Relaxed structures: Pn-3m SiC2N4(110) on Im-3 CoSb3(110)

2 cells of SiC2N4(110) on 2 of CoSb3(110), with [1-10] along [001]; the film is strained by −3.9% and −3.9% in the plane and +5.1% along its normal. The learned potential PET-MAD placed the film on the substrate, for up to three pairs of terminations. DFT then relaxed up to 6 Å on each side of the interface, with the rest of the substrate held and the rest of the film rigid, and the same atoms of each slab alone.

The interface (32 C, 32 Co, 64 N, 96 Sb and 16 Si atoms), relaxed in r2SCAN+rVV10:
240
Lattice="5.2073 7.3643 0 -10.4147 7.3643 0 0 0 60.48" pbc="T T F"
Co -6.56 7.431 7.268
Co 1.251 7.431 7.268
Sb -3.426 4.216 8.046
Sb -7.865 9.313 7.99
Sb -0.054 9.314 7.99
Sb -6.029 11.58 8.046
Sb -7.737 5.483 8.051
Sb 0.074 5.483 8.051
Sb -1.018 2.501 9.163
Sb -5.137 7.417 9.172
Sb 2.674 7.417 9.172
Sb -3.622 9.865 9.163
Sb -9.443 6.685 10.067
Sb -1.632 6.685 10.067
Co 1.281 1.845 10.157
Sb -6.083 4.322 10.211
Sb 1.728 4.322 10.211
Co -3.873 5.501 10.174
Co -1.322 9.21 10.157
Co -6.476 12.865 10.174
Sb -6.932 8.633 11.23
Sb 0.879 8.633 11.23
Sb -2.676 3.628 11.287
Sb -5.279 10.992 11.287
Sb -7.762 5.488 12.25
Sb 0.049 5.488 12.25
Sb 0.03 1.807 12.339
Sb -2.573 9.171 12.339
Sb -4.287 6.73 12.359
Sb 3.524 6.73 12.359
Co -1.302 3.682 13.373
Co -6.509 7.364 13.373
Co 1.302 7.364 13.373
Co -3.906 11.046 13.373
Sb -2.642 5.554 14.387
Sb -8.72 8.004 14.387
Sb -0.909 8.004 14.387
Sb -5.246 12.918 14.387
Sb -2.642 1.868 14.487
Sb -5.246 9.233 14.487
Sb 0.039 3.74 15.501
Sb -6.117 6.081 15.501
Sb 1.694 6.081 15.501
Sb -2.565 11.104 15.501
Sb -4.298 3.039 16.515
Sb -6.902 10.403 16.515
Sb -0.91 0.643 16.609
Co 1.302 1.841 16.562
Co -3.905 5.523 16.562
Co 3.906 5.523 16.562
Sb -3.513 8.007 16.609
Co -1.302 9.205 16.562
Sb -1.694 4.965 17.623
Sb -7.85 7.306 17.623
Sb -0.039 7.306 17.623
Sb -4.298 12.329 17.623
Sb -2.565 1.814 18.637
Sb -5.169 9.178 18.637
Sb 0.91 3.042 18.737
Sb -5.169 5.493 18.737
Sb 2.642 5.493 18.737
Sb -1.694 10.406 18.737
Co -1.302 3.682 19.751
Co -6.509 7.364 19.751
Co 1.302 7.364 19.751
Co -3.906 11.046 19.751
Sb -3.513 4.322 20.765
Sb -7.85 9.236 20.765
Sb -0.039 9.236 20.765
Sb -6.117 11.686 20.765
Sb -7.85 5.551 20.865
Sb -0.039 5.551 20.865
Sb -0.91 2.399 21.878
Sb -5.169 7.422 21.878
Sb 2.642 7.422 21.878
Sb -3.513 9.763 21.878
Co 1.302 1.841 22.939
Co -3.905 5.523 22.939
Co 3.906 5.523 22.939
Sb -9.505 6.721 22.892
Sb -1.694 6.721 22.892
Co -1.302 9.205 22.939
Sb -6.117 4.325 22.987
Sb 1.694 4.325 22.987
Sb -2.642 3.624 24.001
Sb -6.902 8.647 24.001
Sb 0.909 8.647 24.001
Sb -5.246 10.989 24.001
Sb -7.772 5.496 25.014
Sb 0.039 5.496 25.014
Sb 0.039 1.811 25.115
Sb -4.298 6.724 25.115
Sb 3.513 6.724 25.115
Sb -2.565 9.175 25.115
Co -1.302 3.682 26.128
Co -6.509 7.364 26.128
Co 1.302 7.364 26.128
Co -3.906 11.046 26.128
Sb -2.652 5.552 27.137
Sb -0.92 7.997 27.136
Sb -8.749 7.992 27.194
Sb -5.27 12.921 27.171
Sb -5.285 9.25 27.274
Sb 2.543 9.231 27.285
Sb -6.138 6.034 28.2
Sb 1.683 5.998 28.169
Sb 0.02 3.662 28.266
Sb -2.599 11.061 28.294
Co -3.978 5.521 29.316
Co -1.302 9.155 29.343
Sb 0.898 10.397 29.327
Co 3.806 5.515 29.363
Sb -3.565 8.006 29.409
Sb -6.942 10.382 29.372
Sb 4.182 8.034 29.532
Co -9.145 9.154 29.451
Sb -1.758 4.925 30.283
Sb -7.802 7.139 30.326
Sb 0.005 7.137 30.259
Sb -4.378 12.277 30.362
Sb 2.387 5.742 31.446
Sb -5.214 9.117 31.443
Sb -5.33 5.661 31.459
Sb -1.671 10.312 31.49
Sb -2.702 1.926 31.643
Sb 0.73 3.084 31.606
Co -3.834 10.892 32.361
Co -1.443 3.825 32.526
N -2.193 5.35 33.182
N -8.425 9.754 33.21
C -2.485 6.441 33.56
C -7.672 10.575 33.68
N -3.293 12.004 33.784
N -2.765 7.613 33.864
C -3.426 10.695 34.139
N -6.861 11.398 34.122
N -7.044 7.067 34.392
N 4.186 6.705 34.561
Si -1.457 3.276 34.724
Si -8.024 5.812 34.786
C -6.023 7.521 34.919
C 4.158 7.888 34.897
N 1.521 5.807 35.004
Si 3.184 5.423 35.051
N -0.986 1.672 35.235
N -3.253 10.031 35.193
C 0.6 5.038 35.259
Si -3.356 8.343 35.258
N -5.044 7.957 35.43
N -0.319 4.316 35.55
N -2.912 3.53 35.663
N -3.235 12.992 36.385
C -3.454 3.636 36.735
N 3.56 5.113 36.696
N -2.612 7.779 36.679
C -8.823 6.52 37.127
C -1.628 7.373 37.244
C -6.356 11.532 37.254
N -4.049 3.706 37.796
N -0.641 6.973 37.817
N -9.195 7.398 37.836
N -5.883 10.575 37.816
N 0.345 2.298 39.123
C 0.257 3.493 39.134
N 0.19 4.687 39.134
N -4.862 5.981 39.123
C -4.951 7.175 39.134
N -5.018 8.37 39.134
Si 0.415 0.634 39.176
Si -4.792 4.316 39.176
Si 0.116 6.351 39.18
N 1.733 6.794 39.233
C 2.87 7.17 39.222
N 4.005 7.549 39.221
Si -5.091 10.033 39.18
N -3.474 10.476 39.233
C -2.337 10.852 39.222
N -1.203 11.232 39.221
N -3.898 3.774 40.5
N -0.788 6.901 40.494
N -9.106 7.456 40.5
N -5.995 10.584 40.494
C -3.623 3.518 41.644
C -1.057 7.146 41.642
C -8.83 7.2 41.644
C -6.264 10.828 41.642
N -3.335 3.271 42.787
N -8.542 6.954 42.787
N -1.33 7.376 42.793
N -6.538 11.058 42.793
Si -2.487 2.669 44.112
Si 3.019 4.316 44.108
N 2.949 5.981 44.055
Si -7.695 6.351 44.112
C 2.86 7.175 44.066
Si -2.189 7.998 44.108
N 2.793 8.37 44.066
N -2.259 9.663 44.055
C -2.347 10.857 44.066
N -2.414 12.052 44.066
N -0.87 3.112 44.165
C 0.267 3.487 44.154
N 1.401 3.867 44.153
N -6.078 6.794 44.165
C -4.941 7.169 44.154
N -3.806 7.549 44.153
N -3.391 3.219 45.426
N -8.599 6.901 45.426
N -1.295 7.456 45.432
N -6.502 11.138 45.432
C -0.436 7.243 46.217
C -5.644 10.925 46.217
C -3.419 3.357 46.624
C -8.626 7.039 46.624
N 0.489 7.113 47.03
N -4.718 10.795 47.03
N -3.463 3.5 47.821
N 0.17 4.417 47.822
N -8.67 7.183 47.821
N -5.037 8.099 47.822
Si 1.038 5.805 47.863
Si -4.17 9.487 47.863
C 0.442 3.284 48.284
C -4.766 6.966 48.284
N 0.623 2.192 48.674
N -4.584 5.875 48.674
N 2.393 5.922 48.769
C 3.401 6.668 48.767
N 4.396 7.279 48.815
N -2.814 9.604 48.769
C -1.806 10.35 48.767
N -0.811 10.961 48.815
Si -4.39 4.187 49.072
Si -9.597 7.869 49.072
N -3.79 3.98 50.548
N -8.997 7.662 50.548
C -3.715 3.255 51.594
C -8.922 6.937 51.594
N -3.601 2.637 52.596
N -8.809 6.319 52.596

The strained slab of Pn-3m SiC2N4(110) alone (32 C, 64 N and 16 Si atoms), relaxed in r2SCAN+rVV10:
112
Lattice="5.2073 7.3643 0 -10.4147 7.3643 0 0 0 33.6" pbc="T T F"
N 2.204 3.125 7.8
N -8.352 8.042 7.766
C -8.281 9.265 7.828
N -3.232 4.339 7.933
N -3.246 6.789 7.902
N -3.114 12.305 7.946
C -3.233 5.565 7.962
N 2.372 6.198 7.988
C 2.3 7.42 8.028
N 2.251 8.641 7.984
N -3.168 9.861 8.048
C -3.151 11.086 8.037
Si 2.009 4.645 8.652
Si -8.298 6.534 8.658
Si -3.465 8.309 8.748
Si -2.909 2.832 8.758
N 0.362 4.722 9.103
C -0.483 3.862 9.222
N -5.097 8.321 9.266
N -1.332 3.013 9.385
C -5.951 7.47 9.382
N -6.827 6.64 9.535
N -4.443 13.923 9.651
N 1.21 10.067 10.026
N 2.955 4.471 10.061
N -2.464 8.181 10.121
C -5.035 14.03 10.693
C -2.329 7.266 10.908
C 0.373 10.278 10.86
C -7.429 10.937 10.877
N -2.207 6.348 11.679
N 4.743 6.713 11.71
N -7.417 10.04 11.683
N -0.488 10.412 11.689
N -1.268 1.663 13.016
C -1.356 2.857 13.028
N -1.423 4.052 13.027
N -6.475 5.345 13.016
C -6.563 6.54 13.028
N -6.63 7.734 13.027
Si -1.496 5.715 13.074
N 0.121 6.159 13.127
C 1.258 6.534 13.115
N 2.392 6.914 13.115
Si 4.01 7.362 13.069
Si -6.704 9.397 13.074
N -5.087 9.841 13.127
C -3.95 10.216 13.115
N -2.815 10.596 13.115
Si -1.198 11.044 13.069
N -2.4 6.266 14.387
N -7.608 9.948 14.387
N -0.304 10.503 14.393
N -5.511 14.185 14.393
C -2.669 6.51 15.535
C -7.877 10.192 15.535
C -0.028 10.247 15.538
C -5.235 13.929 15.538
N -2.943 6.741 16.686
N 0.26 10 16.68
N -8.15 10.423 16.686
N -4.947 13.683 16.68
N 1.336 5.345 17.948
N -3.871 9.027 17.948
C -1.346 2.852 18.047
N -0.211 3.232 18.047
Si 1.406 3.68 18.001
C -6.553 6.534 18.047
C 1.248 6.54 17.96
N -5.419 6.914 18.047
Si -3.801 7.362 18.001
N 1.181 7.734 17.959
Si 1.107 9.397 18.006
C -3.96 10.222 17.96
N -4.027 11.416 17.959
Si -4.1 13.079 18.006
N -2.483 2.477 18.059
N -7.69 6.159 18.059
N -2.907 6.821 19.325
N 0.203 9.948 19.319
N -8.115 10.503 19.325
N -5.004 13.63 19.319
C -2.049 6.607 20.11
C -7.256 10.29 20.11
C 0.176 10.086 20.518
C -5.031 13.768 20.518
N -1.123 6.478 20.923
N -6.331 10.16 20.923
N -1.442 3.781 21.715
N -6.65 7.463 21.715
N 0.132 10.229 21.714
N -5.076 13.911 21.714
Si -0.575 5.169 21.756
Si -5.782 8.851 21.756
C -1.171 2.649 22.177
C -6.378 6.331 22.177
N -0.989 1.557 22.567
N -6.197 5.239 22.567
N 0.78 5.287 22.663
C 1.788 6.033 22.66
N 2.784 6.644 22.709
N -4.427 8.969 22.663
C -3.419 9.715 22.66
N -2.424 10.326 22.709
Si 4.412 7.234 22.965
Si -0.795 10.916 22.965
N -0.195 10.709 24.442
N -5.403 14.391 24.442
C -0.12 9.984 25.488
C -5.328 13.666 25.488
N -0.006 9.366 26.489
N -5.214 13.048 26.489
